Relaxed crystal structures

Mn2TiTe4 (C2/m), relaxed in r2SCAN:
{"group": "C2/m", "cell": {"a": 14.407, "b": 4.012, "c": 7.149, "beta": 118.03}, "sites": [["Mn", "4i", 0.2626, 0, 0.2896], ["Ti", "2a", 0, 0, 0], ["Te", "4i", 0.1123, 0, 0.4414], ["Te", "4i", 0.3671, 0, 0.0268]]}

Mn3Te4 (C2/m), relaxed in r2SCAN:
{"group": "C2/m", "cell": {"a": 14.366, "b": 4.103, "c": 7.053, "beta": 117.71}, "sites": [["Mn", "4i", 0.2627, 0, 0.2834], ["Mn", "2a", 0, 0, 0], ["Te", "4i", 0.1168, 0, 0.4469], ["Te", "4i", 0.3649, 0, 0.0227]]}

Mn3Te4 (P-43m), relaxed in r2SCAN:
{"group": "P-43m", "cell": {"a": 6.106}, "sites": [["Mn", "3c", 0, 0.5, 0.5], ["Te", "4e", 0.2402, 0.2402, 0.2402]]}

MnTiTe2 (P-3m1), relaxed in r2SCAN:
{"group": "P-3m1", "cell": {"a": 4.177, "c": 6.393}, "sites": [["Ti", "1a", 0, 0, 0], ["Mn", "1b", 0, 0, 0.5], ["Te", "2d", "1/3", "2/3", 0.2513]]}

MnTiTe2 (R-3m), relaxed in r2SCAN:
{"group": "R-3m", "cell": {"a": 4.11, "c": 20.272}, "sites": [["Ti", "3a", 0, 0, 0], ["Mn", "3b", 0, 0, 0.5], ["Te", "6c", 0, 0, 0.2491]]}

Mn3Te4 (Fd-3m), relaxed in r2SCAN:
{"group": "Fd-3m", "origin": 2, "cell": {"a": 11.672}, "sites": [["Mn", "8a", 0.125, 0.125, 0.125], ["Mn", "16d", 0.5, 0.5, 0.5], ["Te", "32e", 0.2583, 0.2583, 0.2583]]}

Mn5Te8 (F-43m), relaxed in r2SCAN:
{"group": "F-43m", "cell": {"a": 11.383}, "sites": [["Mn", "4a", 0, 0, 0], ["Mn", "16e", 0.6183, 0.6183, 0.6183], ["Te", "16e", 0.8654, 0.8654, 0.8654], ["Te", "16e", 0.3784, 0.3784, 0.3784]]}

Mn3Te4 (Cmmm), relaxed in r2SCAN:
{"group": "Cmmm", "cell": {"a": 8.158, "b": 11.3, "c": 4.035}, "sites": [["Mn", "2a", 0, 0, 0], ["Mn", "4f", 0.25, 0.25, 0.5], ["Te", "4h", 0.2367, 0, 0.5], ["Te", "4i", 0, 0.2489, 0]]}

Mn2TiTe4 (Cmmm), relaxed in r2SCAN:
{"group": "Cmmm", "cell": {"a": 8.283, "b": 11.567, "c": 3.964}, "sites": [["Ti", "2a", 0, 0, 0], ["Mn", "4f", 0.25, 0.25, 0.5], ["Te", "4h", 0.2401, 0, 0.5], ["Te", "4i", 0, 0.244, 0]]}

Mn4Te5 (I4/m), relaxed in r2SCAN:
{"group": "I4/m", "cell": {"a": 9.018, "c": 5.797}, "sites": [["Mn", "8h", 0.2043, 0.4026, 0], ["Te", "8h", 0.3061, 0.1048, 0], ["Te", "2b", 0, 0, 0.5]]}

Mn3TiTe4 (P-43m), relaxed in r2SCAN:
{"group": "P-43m", "cell": {"a": 6.36}, "sites": [["Ti", "1a", 0, 0, 0], ["Mn", "3c", 0, 0.5, 0.5], ["Te", "4e", 0.2538, 0.2538, 0.2538]]}
